Relaxed structures: MgAg2SiTe4

In MgAg2SiTe4, a fraction x of the Te atoms was replaced by S. Every composition used one cell of 8 atoms with 4 of these sites, and the atoms and the lattice relaxed.

MgAg2SiTe4 (I-42m), relaxed in r2SCAN (VASP):
{"group": "I-42m", "cell": {"a": 6.29, "c": 12.64}, "sites": [["Ag", "4d", 0, 0.5, 0.25], ["Mg", "2a", 0, 0, 0], ["Si", "2b", 0, 0, 0.5], ["Te", "8i", 0.2294, 0.2294, 0.6198]]}

MgAg2SiTe4 (I-42m), relaxed in optB88-vdW (SIESTA):
{"group": "I-42m", "cell": {"a": 6.341, "c": 12.71}, "sites": [["Ag", "4d", 0, 0.5, 0.25], ["Mg", "2a", 0, 0, 0], ["Si", "2b", 0, 0, 0.5], ["Te", "8i", 0.2315, 0.2315, 0.6211]]}

MgAg2SiTe3S (Cm), relaxed in PBEsol (VASP):
{"group": "Cm", "cell": {"a": 8.533, "b": 8.674, "c": 7.297, "beta": 124.69}, "sites": [["Ag", "4b", 0.496, 0.2244, 0.4786], ["Mg", "2a", 0.0277, 0, 0.0271], ["S", "2a", 0.3834, 0, 0.2224], ["Si", "2a", 0.4863, 0, 0.0105], ["Te", "2a", 0.3488, 0.5, 0.2618], ["Te", "4b", 0.3809, 0.2335, 0.7605]]}

MgAg2SiTe2S2 (C2), relaxed in PBEsol (VASP):
{"group": "C2", "cell": {"a": 13.011, "b": 5.865, "c": 5.847, "beta": 115.02}, "sites": [["Ag", "4c", 0.2485, 0.488, 0.3074], ["Mg", "2a", 0, 0.9716, 0], ["S", "4c", 0.107, 0.7324, 0.3785], ["Si", "2b", 0, 0.5333, 0.5], ["Te", "4c", 0.1288, 0.2771, 0.8515]]}

MgAg2SiTe2S2 (C2), relaxed in optB88-vdW (SIESTA):
{"group": "C2", "cell": {"a": 13.455, "b": 5.864, "c": 5.851, "beta": 113.82}, "sites": [["Ag", "4c", 0.249, 0.4785, 0.3254], ["Mg", "2a", 0, 0.9879, 0], ["S", "4c", 0.1018, 0.7332, 0.3638], ["Si", "2b", 0, 0.5324, 0.5], ["Te", "4c", 0.1311, 0.2782, 0.8487]]}

MgAg2SiTeS3 (Cm), relaxed in PBEsol (VASP):
{"group": "Cm", "cell": {"a": 8.148, "b": 7.846, "c": 7.003, "beta": 124.7}, "sites": [["Ag", "4b", 0.0191, 0.2901, 0.5245], ["Mg", "2a", 0.4973, 0.5, 0.9757], ["S", "2a", 0.3654, 0, 0.1976], ["S", "4b", 0.383, 0.2213, 0.7666], ["Si", "2a", 0.48, 0, 0.9887], ["Te", "2a", 0.3531, 0.5, 0.2559]]}

MgAg2SiS4 (I-42m), relaxed in optB88-vdW (SIESTA):
{"group": "I-42m", "cell": {"a": 5.507, "c": 11.716}, "sites": [["Ag", "4d", 0, 0.5, 0.25], ["Mg", "2a", 0, 0, 0], ["S", "8i", 0.2253, 0.2253, 0.6097], ["Si", "2b", 0, 0, 0.5]]}
